Relaxed surfaces of NiRh2Bi6 (Cm)

Miller indices refer to the conventional cell with roughly a = 6.6 Å, b = 11.4 Å, c = 6.1 Å, beta = 90.2°. A slab's termination, or an adsorbate's site, needn't be the most stable one. Unless it was free, the lattice is the bulk crystal's, which may come from another functional.

A (001) slab (12 Bi, 2 Ni and 4 Rh atoms), relaxed in RPBE with the first 6 atoms held:
18
Lattice="6.5335 0 0 -3.2667 5.7227 0 0 0 24.2967" pbc="T T F"
Bi 3.346 1.887 10.112
Bi 0.079 3.836 10.112
Bi 6.489 0 10.933
Bi 2.485 0 13.364
Bi 5.189 2.181 13.396
Bi 1.922 3.541 13.396
Bi 2.596 0 7.236
Bi 5.263 2.184 7.265
Bi 1.996 3.539 7.265
Ni 4.91 0 8.831
Rh 0.866 1.449 8.843
Rh -2.401 4.274 8.843
Ni 4.83 0 14.938
Rh 0.779 1.44 15.034
Rh 4.046 4.283 15.034
Bi 3.272 1.885 16.219
Bi 0.005 3.838 16.219
Bi 6.309 0 17.114

A (001) slab with O added as an adsorbate (12 Bi, 2 Ni, 1 O and 4 Rh atoms), relaxed in RPBE with the first 10 atoms held:
19
Lattice="6.5335 0 0 -3.2667 5.7227 0 0 0 24.2967" pbc="T T F"
Bi 6.309 0 5.933
Bi 3.272 1.885 6.827
Bi 0.005 3.838 6.827
Rh 0.779 1.44 8.012
Rh 4.046 4.283 8.012
Ni 4.83 0 8.108
Bi 2.485 0 9.683
Bi 5.189 2.181 9.651
Bi 1.922 3.541 9.651
Bi 6.489 0 12.114
Bi 3.278 1.871 13.029
Bi 0.009 3.87 13.034
Ni 4.924 0.01 14.198
Rh 0.835 1.46 14.255
Rh -2.435 4.277 14.266
Bi 5.237 2.17 15.881
Bi 1.964 3.58 15.88
O 4.056 0.023 16.029
Bi 1.824 0.015 16.318

A (001) slab with O added as an adsorbate (12 Bi, 2 Ni, 1 O and 4 Rh atoms), relaxed in RPBE with the first 12 atoms held:
19
Lattice="6.5335 0 0 -3.2667 5.7227 0 0 0 24.2967" pbc="T T F"
Bi 2.596 0 5.986
Bi 5.263 2.184 6.015
Bi 1.996 3.539 6.015
Ni 4.91 0 7.581
Rh 0.866 1.449 7.593
Rh -2.401 4.274 7.593
Bi 3.346 1.887 8.862
Bi 0.079 3.836 8.862
Bi 6.489 0 9.683
Bi 2.485 0 12.114
Bi 5.189 2.181 12.146
Bi 1.922 3.541 12.146
Rh 0.799 1.456 13.734
Ni 1.544 5.615 13.738
Rh 3.988 4.332 13.807
Bi -0.142 3.861 14.964
Bi 2.873 2.389 15.408
O 4.256 0.652 15.506
Bi -0.088 0.255 15.951

A (001) slab (12 Bi, 2 Ni and 4 Rh atoms), relaxed in RPBE with the first 10 atoms held:
18
Lattice="6.5335 0 0 -3.2667 5.7227 0 0 0 24.2967" pbc="T T F"
Bi 6.309 0 5.933
Bi 3.272 1.885 6.827
Bi 0.005 3.838 6.827
Rh 0.779 1.44 8.012
Rh 4.046 4.283 8.012
Ni 4.83 0 8.108
Bi 2.485 0 9.683
Bi 5.189 2.181 9.651
Bi 1.922 3.541 9.651
Bi 6.489 0 12.114
Bi 3.322 1.878 13.07
Bi 0.055 3.844 13.07
Ni 4.908 0 14.279
Rh 0.821 1.439 14.268
Rh -2.446 4.284 14.268
Bi 2.569 0 15.875
Bi 5.229 2.191 15.866
Bi 1.962 3.531 15.866

A (001) slab with OH added as an adsorbate (12 Bi, 1 H, 2 Ni, 1 O and 4 Rh atoms), relaxed in RPBE with the first 12 atoms held:
20
Lattice="6.5335 0 0 -3.2667 5.7227 0 0 0 24.2967" pbc="T T F"
Bi 2.596 0 5.986
Bi 5.263 2.184 6.015
Bi 1.996 3.539 6.015
Ni 4.91 0 7.581
Rh 0.866 1.449 7.593
Rh -2.401 4.274 7.593
Bi 3.346 1.887 8.862
Bi 0.079 3.836 8.862
Bi 6.489 0 9.683
Bi 2.485 0 12.114
Bi 5.189 2.181 12.146
Bi 1.922 3.541 12.146
Ni 4.842 0.024 13.794
Rh 0.782 1.44 13.843
Rh 4.026 4.286 13.806
Bi 3.262 1.901 14.975
Bi -0.058 3.852 15.005
Bi 3.125 5.711 15.922
O -0.614 3.897 17.15
H 0.173 3.892 17.723

A (001) slab with OH added as an adsorbate (12 Bi, 1 H, 2 Ni, 1 O and 4 Rh atoms), relaxed in RPBE with the first 12 atoms held:
20
Lattice="6.5335 0 0 -3.2667 5.7227 0 0 0 24.2967" pbc="T T F"
Bi 2.596 0 5.986
Bi 5.263 2.184 6.015
Bi 1.996 3.539 6.015
Ni 4.91 0 7.581
Rh 0.866 1.449 7.593
Rh -2.401 4.274 7.593
Bi 3.346 1.887 8.862
Bi 0.079 3.836 8.862
Bi 6.489 0 9.683
Bi 2.485 0 12.114
Bi 5.189 2.181 12.146
Bi 1.922 3.541 12.146
Ni 4.886 0.021 13.759
Rh 4.028 4.302 13.76
Rh 0.796 1.441 13.859
Bi 3.303 1.905 14.95
Bi -0.04 3.922 14.963
Bi 3.285 5.67 15.981
O -1.208 4.493 16.986
H -0.708 4.963 17.677

A (001) slab with OH added as an adsorbate (12 Bi, 1 H, 2 Ni, 1 O and 4 Rh atoms), relaxed in RPBE with the first 10 atoms held:
20
Lattice="6.5335 0 0 -3.2667 5.7227 0 0 0 24.2967" pbc="T T F"
Bi 6.309 0 5.933
Bi 3.272 1.885 6.827
Bi 0.005 3.838 6.827
Rh 0.779 1.44 8.012
Rh 4.046 4.283 8.012
Ni 4.83 0 8.108
Bi 2.485 0 9.683
Bi 5.189 2.181 9.651
Bi 1.922 3.541 9.651
Bi 6.489 0 12.114
Bi 3.112 1.835 13.193
Bi -0.154 3.892 13.193
Ni 4.808 0.002 14.159
Rh 0.593 1.447 14.325
Rh 3.86 4.28 14.327
Bi 4.927 2.063 15.895
Bi 1.662 3.664 15.896
Bi 1.798 0.002 16.306
O 0.125 0.003 17.779
H -2.78 5.711 18.682
